Relaxed point defects in Sc2Ge3Br12 (Pm)

Each is one defect in a periodic cell, named by the atoms that it adds and removes. Nearby atoms may have rearranged, and its site needn't be the most stable one. Unless it was free, the lattice is the bulk crystal's, which may come from another functional.

Ga in place of one Ge atom (Br48GaGe11Sc8, charge -1), loosely relaxed in r2SCAN+rVV10:
68
Lattice="-6.8336 -11.816 -0.0463 6.8336 -11.816 0.0463 -6.812 0 12.4481" pbc="T T T"
Ge -3.346 -17.724 0.006
Sc -3.376 -13.71 -0.013
Sc 3.46 -13.707 0.034
Sc -3.374 -9.926 -0.013
Sc 3.458 -9.923 0.034
Ge -3.336 -5.908 0.039
Br -1.227 -21.694 1.472
Br -4.471 -15.634 1.52
Br -1.229 -13.756 1.471
Br -4.456 -11.816 1.485
Br 2.378 -11.818 1.534
Br -1.22 -9.893 1.452
Br -4.467 -8.004 1.53
Br -1.219 -1.925 1.453
Br -1.274 -17.724 1.594
Br 2.367 -15.63 1.577
Br 2.362 -7.997 1.568
Br -1.247 -5.909 1.632
Br -5.877 -5.911 4.469
Br -5.747 -17.718 4.561
Br -9.175 -11.771 4.64
Br -2.221 -8.194 4.624
Br -2.217 -3.631 4.627
Br -2.283 -19.838 4.66
Br -2.289 -15.622 4.66
Br -5.534 -13.81 4.704
Br 1.295 -13.79 4.724
Br -2.343 -11.873 4.686
Br -5.545 -9.854 4.679
Br 1.301 -9.826 4.744
Ge -6.739 -7.998 6.128
Sc -3.372 -21.723 6.232
Ge -6.838 -15.668 6.171
Ge 0.101 -15.654 6.168
Sc -3.366 -13.735 6.238
Sc -3.359 -9.957 6.24
Ge -0.012 -7.974 6.223
Sc -3.358 -1.868 6.243
Ge -3.328 -17.724 6.278
Ga -3.333 -5.912 6.253
Br -1.23 -13.763 7.734
Br -8.059 -13.739 7.712
Br -4.475 -11.873 7.729
Br -8.064 -9.875 7.687
Br -4.455 -19.8 7.781
Br -4.448 -15.661 7.786
Br 2.352 -11.768 7.772
Br -1.215 -9.9 7.75
Br -4.521 -8.17 7.8
Br -4.523 -3.659 7.799
Br -1.231 -17.729 7.862
Br -1.034 -5.919 7.911
Br -5.711 -5.909 10.795
Br -5.667 -17.725 10.85
Br -9.1 -15.603 10.866
Br -2.269 -15.608 10.919
Br -9.196 -11.818 10.881
Br -2.361 -11.815 10.927
Br -9.102 -8.025 10.873
Br -2.266 -8.031 10.912
Br -5.537 -21.65 10.956
Br -5.537 -13.8 10.955
Br -5.545 -9.85 10.974
Br -5.544 -1.968 10.973
Ge -6.769 -19.813 12.396
Ge -6.769 -15.636 12.396
Ge -6.77 -7.994 12.396
Ge -6.77 -3.823 12.395

Ga in place of one Ge atom (Br48GaGe11Sc8, charge +1), loosely relaxed in r2SCAN+rVV10:
68
Lattice="-6.8336 -11.816 -0.0463 6.8336 -11.816 0.0463 -6.812 0 12.4481" pbc="T T T"
Ge -3.345 -17.722 0.03
Sc -3.376 -13.702 -0.007
Sc 3.456 -13.711 0.038
Sc -3.376 -9.92 -0.006
Sc 3.457 -9.932 0.039
Ge -3.343 -5.912 0.035
Br -1.224 -21.688 1.477
Br -4.474 -15.626 1.533
Br -1.231 -13.754 1.483
Br -4.483 -11.809 1.479
Br 2.368 -11.822 1.538
Br -1.233 -9.87 1.491
Br -4.483 -8 1.534
Br -1.235 -1.945 1.481
Br -1.245 -17.721 1.622
Br 2.354 -15.643 1.588
Br 2.372 -8.002 1.582
Br -1.247 -5.905 1.635
Br -5.559 -17.747 4.591
Br -9.167 -11.784 4.646
Br -2.175 -19.818 4.693
Br -2.277 -15.566 4.676
Br -5.575 -13.776 4.703
Br -2.438 -11.766 4.662
Br -2.277 -8.013 4.696
Br -5.882 -6.165 4.662
Br -2.262 -3.774 4.678
Br 1.29 -13.769 4.772
Br 1.319 -9.82 4.756
Br -5.686 -9.717 4.784
Sc -3.358 -21.724 6.226
Ge -3.379 -17.732 6.187
Ge -6.754 -15.558 6.169
Ge 0.042 -15.538 6.24
Sc -3.382 -13.68 6.233
Sc -3.382 -9.907 6.249
Ge 0.065 -8.013 6.197
Ga -6.783 -7.93 6.159
Sc -3.33 -1.868 6.238
Ge -3.282 -5.845 6.329
Br -7.892 -9.701 7.573
Br -1.001 -17.991 7.739
Br -7.995 -13.728 7.671
Br -1.203 -13.725 7.716
Br -4.46 -11.799 7.745
Br -1.264 -9.835 7.739
Br -4.654 -7.97 7.718
Br -4.432 -19.8 7.766
Br -4.429 -15.623 7.771
Br 2.485 -11.769 7.821
Br -4.444 -3.752 7.791
Br -1.295 -5.915 7.903
Br -5.69 -17.721 10.798
Br -5.684 -5.904 10.818
Br -5.531 -21.648 10.944
Br -9.104 -15.599 10.872
Br -2.266 -15.621 10.911
Br -9.161 -11.808 10.899
Br -2.346 -11.823 10.936
Br -9.096 -8.022 10.874
Br -2.285 -8.027 10.915
Br -5.533 -13.796 10.954
Br -5.541 -9.842 10.963
Br -5.536 -1.972 10.955
Ge -6.772 -19.813 12.389
Ge -6.775 -15.634 12.396
Ge -6.767 -7.999 12.408
Ge -6.764 -3.819 12.399

Ga in place of one Ge atom (Br48GaGe11Sc8, atomic moments summing to 0.8 μB), loosely relaxed in r2SCAN+rVV10:
68
Lattice="-6.8336 -11.816 -0.0463 6.8336 -11.816 0.0463 -6.812 0 12.4481" pbc="T T T"
Ge -3.336 -17.725 0.027
Sc -3.376 -13.705 -0.013
Sc 3.459 -13.705 0.036
Sc -3.375 -9.929 -0.01
Sc 3.458 -9.929 0.033
Ge -3.344 -5.909 0.025
Br -1.228 -21.698 1.474
Br -4.471 -15.633 1.525
Br -1.228 -13.752 1.474
Br -4.47 -11.819 1.485
Br 2.364 -11.816 1.532
Br -1.229 -9.879 1.479
Br -4.472 -8.005 1.528
Br -1.229 -1.94 1.479
Br -1.246 -17.725 1.629
Br 2.361 -15.629 1.574
Br 2.363 -8.001 1.572
Br -1.26 -5.909 1.619
Br -5.727 -17.725 4.56
Br -9.196 -11.818 4.633
Br -5.563 -5.911 4.602
Br -2.281 -19.85 4.662
Br -2.281 -15.607 4.662
Br -5.559 -13.808 4.709
Br 1.286 -13.786 4.748
Br -2.364 -11.823 4.679
Br -5.55 -9.857 4.704
Br -2.293 -8.013 4.682
Br -2.289 -3.811 4.682
Br 1.275 -9.831 4.751
Ge -6.792 -15.635 6.142
Ge -6.772 -8.02 6.147
Sc -3.365 -21.744 6.233
Ge 0.065 -15.622 6.192
Sc -3.361 -13.713 6.235
Sc -3.365 -9.932 6.237
Ge 0.039 -8.006 6.189
Sc -3.363 -1.893 6.238
Ge -3.325 -17.727 6.276
Ga -3.325 -5.911 6.285
Br -1.204 -13.764 7.717
Br -8.054 -13.744 7.68
Br -4.454 -11.826 7.734
Br -8.04 -9.875 7.67
Br -1.218 -9.895 7.722
Br -4.475 -7.996 7.744
Br -4.476 -3.829 7.744
Br -4.454 -19.822 7.773
Br -4.45 -15.636 7.774
Br 2.376 -11.814 7.779
Br -1.237 -17.729 7.86
Br -1.326 -5.914 7.851
Br -5.711 -17.725 10.793
Br -5.692 -5.91 10.808
Br -9.101 -15.603 10.867
Br -2.268 -15.605 10.915
Br -9.182 -11.815 10.882
Br -2.347 -11.819 10.929
Br -5.537 -9.837 10.948
Br -9.101 -8.029 10.868
Br -2.267 -8.032 10.913
Br -5.537 -1.981 10.947
Br -5.538 -21.656 10.952
Br -5.537 -13.794 10.951
Ge -6.769 -19.816 12.394
Ge -6.769 -15.634 12.393
Ge -6.769 -7.999 12.394
Ge -6.768 -3.819 12.394
